Relaxed crystal structures

ZnAlAsS (R3m), relaxed in r2SCANh:
{"group": "R3m", "cell": {"a": 3.929, "c": 19.066}, "sites": [["Zn", "3a", 0, 0, 0], ["Al", "3a", 0, 0, 0.4973], ["As", "3a", 0, 0, 0.8732], ["S", "3a", 0, 0, 0.3764]]}

Zn8TlAl7As8S8 (R3m), relaxed in r2SCANh:
{"group": "R3m", "cell": {"a": 7.912, "c": 38.347}, "sites": [["Zn", "3a", 0, 0, 0], ["Zn", "3a", 0, 0, 0.5], ["Zn", "9b", 0.5018, 0.4982, 0.0015], ["Zn", "9b", 0.5016, 0.4984, 0.4992], ["Tl", "3a", 0, 0, 0.2529], ["Al", "3a", 0, 0, 0.7493], ["Al", "9b", 0.5012, 0.4988, 0.2479], ["Al", "9b", 0.5, 0.5, 0.7487], ["As", "3a", 0, 0, 0.4365], ["As", "3a", 0, 0, 0.9365], ["As", "9b", 0.4998, 0.5002, 0.4361], ["As", "9b", 0.5128, 0.4872, 0.9386], ["S", "3a", 0, 0, 0.1844], ["S", "3a", 0, 0, 0.6896], ["S", "9b", 0.5003, 0.4997, 0.1879], ["S", "9b", 0.5001, 0.4999, 0.6882]]}

Zn16Al15Ge2As15S16 (R3m), relaxed in r2SCANh:
{"group": "R3m", "cell": {"a": 15.717, "c": 19.083}, "sites": [["Zn", "3a", 0, 0, 0], ["Zn", "9b", 0.5002, 0.4998, 0.0038], ["Zn", "9b", 0.2491, 0.7509, 0.0035], ["Zn", "9b", 0.7492, 0.2508, 0.0063], ["Zn", "18c", 0.2489, 0, 0.0032], ["Ge", "3a", 0, 0, 0.5046], ["Al", "9b", 0.4996, 0.5004, 0.5015], ["Al", "9b", 0.2515, 0.7485, 0.5016], ["Al", "9b", 0.75, 0.25, 0.5006], ["Al", "18c", 0.2524, 0.0024, 0.4997], ["Ge", "3a", 0, 0, 0.8768], ["As", "9b", 0.4997, 0.5003, 0.8773], ["As", "9b", 0.2501, 0.7499, 0.877], ["As", "9b", 0.7505, 0.2495, 0.8774], ["As", "18c", 0.2517, 0.0016, 0.8766], ["S", "3a", 0, 0, 0.383], ["S", "9b", 0.4997, 0.5003, 0.3802], ["S", "9b", 0.2492, 0.7508, 0.3793], ["S", "9b", 0.7506, 0.2494, 0.3808], ["S", "18c", 0.2498, 0, 0.3796]]}

Zn16Al15Si2As15S16 (R3m), relaxed in r2SCANh:
{"group": "R3m", "cell": {"a": 15.701, "c": 19.057}, "sites": [["Zn", "3a", 0, 0, 0], ["Zn", "9b", 0.5003, 0.4997, 0.0048], ["Zn", "9b", 0.2486, 0.7514, 0.0049], ["Zn", "9b", 0.7488, 0.2512, 0.0062], ["Zn", "18c", 0.2489, 0.0003, 0.0042], ["Si", "3a", 0, 0, 0.5031], ["Al", "9b", 0.4995, 0.5005, 0.5025], ["Al", "9b", 0.2519, 0.7481, 0.5027], ["Al", "9b", 0.75, 0.25, 0.5017], ["Al", "18c", 0.2513, 0.0021, 0.5009], ["Si", "3a", 0, 0, 0.8781], ["As", "9b", 0.4998, 0.5002, 0.8783], ["As", "9b", 0.2501, 0.7499, 0.8783], ["As", "9b", 0.748, 0.252, 0.8769], ["As", "18c", 0.2519, 0.002, 0.8775], ["S", "3a", 0, 0, 0.387], ["S", "9b", 0.4993, 0.5007, 0.3809], ["S", "9b", 0.2493, 0.7507, 0.3802], ["S", "9b", 0.7505, 0.2495, 0.3818], ["S", "18c", 0.2499, -0.0001, 0.3806]]}

Zn20Al19Sb3As20S18 (Cm), relaxed in r2SCANh:
{"group": "Cm", "cell": {"a": 17.167, "b": 19.821, "c": 13.684, "beta": 131.56}, "sites": [["Zn", "2a", 0, 0, 0], ["Zn", "4b", -0.0126, 0.1955, -0.0053], ["Zn", "4b", -0.0134, 0.4034, -0.0084], ["Zn", "2a", -0.008, 0, 0.493], ["Zn", "4b", -0.0055, 0.1972, 0.4972], ["Zn", "4b", -0.0115, 0.3958, 0.4923], ["Zn", "2a", 0.489, 0, 0.2385], ["Zn", "4b", -0.0053, 0.0977, 0.246], ["Zn", "4b", -0.0058, 0.3007, 0.2428], ["Zn", "2a", 0.4884, 0, 0.7439], ["Zn", "4b", -0.0013, 0.1009, 0.7503], ["Zn", "4b", -0.0133, 0.2992, 0.7333], ["Sb", "2a", 0.7444, 0, 0.6221], ["Al", "4b", 0.7333, 0.2041, 0.6154], ["Al", "4b", 0.7371, 0.4002, 0.6156], ["Al", "2a", 0.7346, 0, 0.1116], ["Al", "4b", 0.7508, 0.1998, 0.1256], ["Al", "4b", 0.7381, 0.3995, 0.1146], ["Al", "2a", 0.2315, 0, 0.861], ["Al", "4b", 0.7291, 0.1033, 0.8627], ["Al", "4b", 0.7381, 0.3006, 0.8666], ["Al", "2a", 0.2404, 0, 0.3673], ["Al", "4b", 0.7347, 0.0996, 0.3557], ["Al", "4b", 0.7331, 0.2997, 0.3597], ["As", "2a", 0.8053, 0, 0.852], ["As", "4b", 0.7969, 0.1985, 0.8335], ["As", "4b", 0.7967, 0.4017, 0.833], ["As", "2a", 0.8023, 0, 0.3341], ["As", "4b", 0.8067, 0.2002, 0.3423], ["As", "4b", 0.8003, 0.3995, 0.3333], ["As", "2a", 0.3001, 0, 0.084], ["As", "4b", 0.8065, 0.0976, 0.0882], ["As", "4b", 0.8073, 0.3013, 0.0889], ["As", "2a", 0.3001, 0, 0.5845], ["As", "4b", 0.8052, 0.1071, 0.5826], ["As", "4b", 0.7966, 0.3003, 0.5777], ["S", "2a", 0.5531, 0, 0.4625], ["S", "4b", 0.5551, 0.201, 0.4629], ["S", "4b", 0.5566, 0.4016, 0.4642], ["S", "2a", 0.5553, 0, 0.9634], ["Sb", "4b", 0.5534, 0.201, 0.9623], ["S", "4b", 0.5567, 0.4026, 0.9643], ["S", "2a", 0.0511, 0, 0.7113], ["S", "4b", 0.5516, 0.0977, 0.707], ["S", "4b", 0.5576, 0.3019, 0.7128], ["S", "2a", 0.0608, 0, 0.216], ["S", "4b", 0.5574, 0.0977, 0.2189], ["S", "4b", 0.5541, 0.3024, 0.2156]]}

Zn18Ga3Al20As19S20 (Cm), relaxed in r2SCANh:
{"group": "Cm", "cell": {"a": 17.046, "b": 19.738, "c": 13.645, "beta": 131.81}, "sites": [["Zn", "2a", 0, 0, 0], ["Zn", "4b", 0.0086, 0.1988, 0.0057], ["Zn", "4b", 0.0115, 0.4002, 0.0094], ["Zn", "2a", 0.0066, 0, 0.5124], ["Ga", "4b", 0.0088, 0.2008, 0.5091], ["Zn", "4b", 0.0098, 0.4037, 0.5134], ["Zn", "2a", 0.5092, 0, 0.2584], ["Zn", "4b", 0.0072, 0.0994, 0.2526], ["Zn", "4b", 0.0098, 0.2985, 0.2553], ["Zn", "2a", 0.5111, 0, 0.7602], ["Zn", "4b", 0.0054, 0.0988, 0.7592], ["Zn", "4b", 0.0081, 0.3027, 0.759], ["Al", "2a", 0.7562, 0, 0.6377], ["Al", "4b", 0.7577, 0.1995, 0.6351], ["Al", "4b", 0.7572, 0.3997, 0.6338], ["Al", "2a", 0.7575, 0, 0.1296], ["Al", "4b", 0.7567, 0.2007, 0.1289], ["Al", "4b", 0.7564, 0.3997, 0.1303], ["Al", "2a", 0.2549, 0, 0.8812], ["Al", "4b", 0.7574, 0.0967, 0.8795], ["Al", "4b", 0.7579, 0.301, 0.8802], ["Al", "2a", 0.2557, 0, 0.3829], ["Al", "4b", 0.7564, 0.0998, 0.3817], ["Al", "4b", 0.7568, 0.3029, 0.3838], ["Ga", "2a", 0.8186, 0, 0.8504], ["As", "4b", 0.8189, 0.2009, 0.8523], ["As", "4b", 0.8207, 0.4014, 0.8523], ["As", "2a", 0.8179, 0, 0.3482], ["As", "4b", 0.8187, 0.2017, 0.3498], ["As", "4b", 0.8196, 0.4009, 0.3504], ["As", "2a", 0.3193, 0, 0.1002], ["As", "4b", 0.8185, 0.1014, 0.1005], ["As", "4b", 0.8202, 0.3005, 0.0995], ["As", "2a", 0.319, 0, 0.6022], ["As", "4b", 0.8159, 0.1001, 0.5964], ["As", "4b", 0.8182, 0.2997, 0.6015], ["S", "2a", 0.5714, 0, 0.474], ["S", "4b", 0.5728, 0.2019, 0.4804], ["S", "4b", 0.5728, 0.3978, 0.482], ["S", "2a", 0.5756, 0, 0.9809], ["S", "4b", 0.5754, 0.2003, 0.9807], ["S", "4b", 0.5776, 0.3975, 0.9795], ["S", "2a", 0.0733, 0, 0.7304], ["S", "4b", 0.5719, 0.1012, 0.7299], ["S", "4b", 0.573, 0.3, 0.7249], ["S", "2a", 0.0771, 0, 0.2376], ["S", "4b", 0.5752, 0.101, 0.2294], ["S", "4b", 0.576, 0.3004, 0.2298]]}

Zn8Al7SbAs8S8 (R3m), relaxed in r2SCAN:
{"group": "R3m", "cell": {"a": 7.864, "c": 39.102}, "sites": [["Zn", "3a", 0, 0, 0], ["Zn", "3a", 0, 0, 0.4999], ["Zn", "9b", 0.4997, 0.5003, 0.0024], ["Zn", "9b", 0.4976, 0.5024, 0.4968], ["Sb", "3a", 0, 0, 0.2447], ["Al", "3a", 0, 0, 0.7458], ["Al", "9b", 0.5009, 0.4991, 0.2481], ["Al", "9b", 0.4997, 0.5003, 0.7489], ["As", "3a", 0, 0, 0.4372], ["As", "3a", 0, 0, 0.9372], ["As", "9b", 0.4963, 0.5037, 0.4346], ["As", "9b", 0.508, 0.492, 0.9405], ["S", "3a", 0, 0, 0.1693], ["S", "3a", 0, 0, 0.6876], ["S", "9b", 0.5005, 0.4995, 0.1887], ["S", "9b", 0.4999, 0.5001, 0.6889]]}

Zn20Al19As18P3S20 (Cm), relaxed in r2SCANh:
{"group": "Cm", "cell": {"a": 17.05, "b": 19.538, "c": 13.511, "beta": 131.32}, "sites": [["Zn", "2a", 0, 0, 0], ["Zn", "4b", -0.0093, 0.2003, -0.008], ["Zn", "4b", -0.0083, 0.3999, -0.0057], ["Zn", "2a", -0.0101, 0, 0.489], ["Zn", "4b", -0.009, 0.201, 0.4925], ["Zn", "4b", -0.0187, 0.401, 0.4846], ["Zn", "2a", 0.4822, 0, 0.2377], ["Zn", "4b", -0.0104, 0.1006, 0.2408], ["Zn", "4b", -0.0163, 0.3016, 0.238], ["Zn", "2a", 0.4899, 0, 0.741], ["Zn", "4b", -0.001, 0.1006, 0.7478], ["Zn", "4b", -0.0094, 0.3004, 0.742], ["P", "2a", 0.7443, 0, 0.6192], ["Al", "4b", 0.7344, 0.1975, 0.614], ["Al", "4b", 0.7367, 0.3983, 0.6137], ["Al", "2a", 0.7348, 0, 0.1113], ["Al", "4b", 0.7379, 0.201, 0.1131], ["Al", "4b", 0.7377, 0.3982, 0.1138], ["Al", "2a", 0.2356, 0, 0.8596], ["Al", "4b", 0.7353, 0.0993, 0.8585], ["Al", "4b", 0.7392, 0.2997, 0.8706], ["Al", "2a", 0.2355, 0, 0.3629], ["Al", "4b", 0.7346, 0.0982, 0.3641], ["Al", "4b", 0.731, 0.2974, 0.36], ["As", "2a", 0.8111, 0, 0.8357], ["As", "4b", 0.8017, 0.2003, 0.8357], ["As", "4b", 0.8024, 0.3989, 0.8357], ["As", "2a", 0.8005, 0, 0.3327], ["As", "4b", 0.801, 0.1984, 0.3351], ["As", "4b", 0.7931, 0.3971, 0.3297], ["As", "2a", 0.294, 0, 0.0752], ["As", "4b", 0.8003, 0.0994, 0.0805], ["P", "4b", 0.7997, 0.2999, 0.0848], ["As", "2a", 0.3007, 0, 0.5848], ["As", "4b", 0.8105, 0.0969, 0.5946], ["As", "4b", 0.8007, 0.2969, 0.5837], ["S", "2a", 0.515, 0, 0.4305], ["S", "4b", 0.5542, 0.1984, 0.4623], ["S", "4b", 0.556, 0.3993, 0.4628], ["S", "2a", 0.5553, 0, 0.9628], ["S", "4b", 0.5573, 0.2001, 0.9641], ["S", "4b", 0.5575, 0.3988, 0.9641], ["S", "2a", 0.056, 0, 0.7095], ["S", "4b", 0.5553, 0.0996, 0.7116], ["S", "4b", 0.559, 0.2988, 0.7158], ["S", "2a", 0.0555, 0, 0.2148], ["S", "4b", 0.5546, 0.0994, 0.2144], ["S", "4b", 0.5512, 0.2977, 0.2107]]}

Zn8Al8BiAs7S8 (R3m), relaxed in r2SCANh:
{"group": "R3m", "cell": {"a": 7.924, "c": 38.369}, "sites": [["Zn", "3a", 0, 0, 0.0045], ["Zn", "3a", 0, 0, 0.4973], ["Zn", "9b", 0.5008, 0.4992, -0.0019], ["Zn", "9b", 0.5002, 0.4998, 0.498], ["Al", "3a", 0, 0, 0.2463], ["Al", "3a", 0, 0, 0.7469], ["Al", "9b", 0.4918, 0.5082, 0.2451], ["Al", "9b", 0.5009, 0.4991, 0.7474], ["As", "3a", 0, 0, 0.4349], ["Bi", "3a", 0, 0, 0.937], ["As", "9b", 0.5, 0.5, 0.4347], ["As", "9b", 0.4996, 0.5004, 0.9345], ["S", "3a", 0, 0, 0.1861], ["S", "3a", 0, 0, 0.6865], ["S", "9b", 0.4984, 0.5016, 0.1852], ["S", "9b", 0.5023, 0.4977, 0.6875]]}

Zn8Al8BiAs7S8 (Cm), relaxed in r2SCANh:
{"group": "Cm", "cell": {"a": 13.722, "b": 15.848, "c": 6.789, "beta": 109.67}, "sites": [["Zn", "2a", 0.0055, 0, 0.033], ["Zn", "2a", 0.4978, 0, -0.0041], ["Zn", "4b", 0.0002, 0.2519, -0.0025], ["Zn", "4b", 0.2494, 0.1257, -0.0011], ["Zn", "4b", 0.2491, 0.375, -0.0028], ["Al", "2a", 0.2496, 0, 0.4936], ["Al", "2a", 0.7354, 0, 0.481], ["Al", "4b", 0.2495, 0.2514, 0.4895], ["Al", "4b", 0.4959, 0.1241, 0.4889], ["Al", "4b", 0.5037, 0.3656, 0.4862], ["Bi", "2a", 0.9378, 0, 0.6264], ["As", "2a", 0.436, 0, 0.6182], ["As", "4b", 0.9361, 0.2527, 0.6191], ["As", "4b", 0.19, 0.1267, 0.6187], ["As", "4b", 0.1826, 0.3738, 0.6165], ["S", "2a", 0.1909, 0, 0.1339], ["S", "2a", 0.6844, 0, 0.1212], ["S", "4b", 0.1881, 0.2506, 0.1278], ["S", "4b", 0.4372, 0.1243, 0.1275], ["S", "4b", 0.4382, 0.3711, 0.1282]]}

Zn8Al8BiAs7S8 (R3m), relaxed in r2SCANh:
{"group": "R3m", "cell": {"a": 7.924, "c": 76.75}, "sites": [["Zn", "3a", 0, 0, 0.0035], ["Zn", "3a", 0, 0, 0.2513], ["Zn", "3a", 0, 0, 0.498], ["Zn", "3a", 0, 0, 0.75], ["Zn", "9b", 0.4994, 0.5006, -0.0004], ["Zn", "9b", 0.4988, 0.5012, 0.249], ["Zn", "9b", 0.4996, 0.5004, 0.4989], ["Zn", "9b", 0.5001, 0.4999, 0.7495], ["Al", "3a", 0, 0, 0.1235], ["Al", "3a", 0, 0, 0.374], ["Al", "3a", 0, 0, 0.6236], ["Al", "3a", 0, 0, 0.8731], ["Al", "9b", 0.5003, 0.4997, 0.1234], ["Al", "9b", 0.4985, 0.5015, 0.3745], ["Al", "9b", 0.5067, 0.4933, 0.6233], ["Al", "9b", 0.509, 0.491, 0.8723], ["Bi", "3a", 0, 0, 0.2177], ["As", "3a", 0, 0, 0.4667], ["As", "3a", 0, 0, 0.7186], ["Bi", "3a", 0, 0, 0.9698], ["As", "9b", 0.5003, 0.4997, 0.2172], ["As", "9b", 0.4999, 0.5001, 0.4673], ["As", "9b", 0.5002, 0.4998, 0.7179], ["As", "9b", 0.5005, 0.4995, 0.9678], ["S", "3a", 0, 0, 0.0934], ["S", "3a", 0, 0, 0.3437], ["S", "3a", 0, 0, 0.5934], ["S", "3a", 0, 0, 0.843], ["S", "9b", 0.5, 0.5, 0.0934], ["S", "9b", 0.497, 0.503, 0.3445], ["S", "9b", 0.4992, 0.5008, 0.5934], ["S", "9b", 0.5023, 0.4977, 0.8423]]}

Zn8Al8BiAs7S8 (Cm), relaxed in r2SCANh:
{"group": "Cm", "cell": {"a": 13.728, "b": 7.927, "c": 25.972, "beta": 100.15}, "sites": [["Zn", "2a", 0, 0, 0], ["Zn", "2a", 0.4995, 0, -0.0024], ["Zn", "4b", 0.2506, 0.2504, 0.0002], ["Zn", "2a", 0.2539, 0, 0.2606], ["Zn", "2a", 0.7489, 0, 0.2478], ["Zn", "4b", 0.0011, 0.2504, 0.2505], ["Zn", "2a", 0.001, 0, 0.5039], ["Zn", "2a", 0.5044, 0, 0.5118], ["Zn", "4b", 0.2514, 0.2515, 0.5022], ["Zn", "2a", 0.2515, 0, 0.7534], ["Zn", "2a", 0.7511, 0, 0.7517], ["Zn", "4b", 0.0009, 0.2497, 0.7519], ["Al", "2a", 0.1244, 0, 0.3756], ["Al", "2a", 0.6325, 0, 0.372], ["Al", "4b", 0.3714, 0.265, 0.3736], ["Al", "2a", 0.3747, 0, 0.6267], ["Al", "2a", 0.8755, 0, 0.6256], ["Al", "4b", 0.1267, 0.2483, 0.6269], ["Al", "2a", 0.125, 0, 0.8743], ["Al", "2a", 0.6253, 0, 0.8735], ["Al", "4b", 0.3748, 0.2508, 0.8737], ["Al", "2a", 0.3821, 0, 0.1209], ["Al", "2a", 0.8749, 0, 0.1223], ["Al", "4b", 0.1194, 0.2614, 0.1203], ["As", "2a", 0.9687, 0, 0.9053], ["As", "2a", 0.4682, 0, 0.9035], ["As", "4b", 0.2188, 0.2502, 0.9053], ["Bi", "2a", 0.2198, 0, 0.1589], ["As", "2a", 0.7184, 0, 0.1532], ["As", "4b", 0.9685, 0.2492, 0.155], ["As", "2a", 0.9707, 0, 0.4091], ["Bi", "2a", 0.4704, 0, 0.4101], ["As", "4b", 0.219, 0.25, 0.4068], ["As", "2a", 0.2201, 0, 0.6591], ["As", "2a", 0.7196, 0, 0.6571], ["As", "4b", 0.9693, 0.2498, 0.6571], ["S", "2a", 0.0931, 0, 0.2855], ["S", "2a", 0.5962, 0, 0.2816], ["S", "4b", 0.3452, 0.2572, 0.2837], ["S", "2a", 0.3433, 0, 0.5366], ["S", "2a", 0.8451, 0, 0.5351], ["S", "4b", 0.0975, 0.2467, 0.537], ["S", "2a", 0.0947, 0, 0.7841], ["S", "2a", 0.5951, 0, 0.7833], ["S", "4b", 0.3449, 0.2509, 0.7837], ["S", "2a", 0.3459, 0, 0.0308], ["S", "2a", 0.8447, 0, 0.0321], ["S", "4b", 0.0927, 0.2524, 0.0304]]}
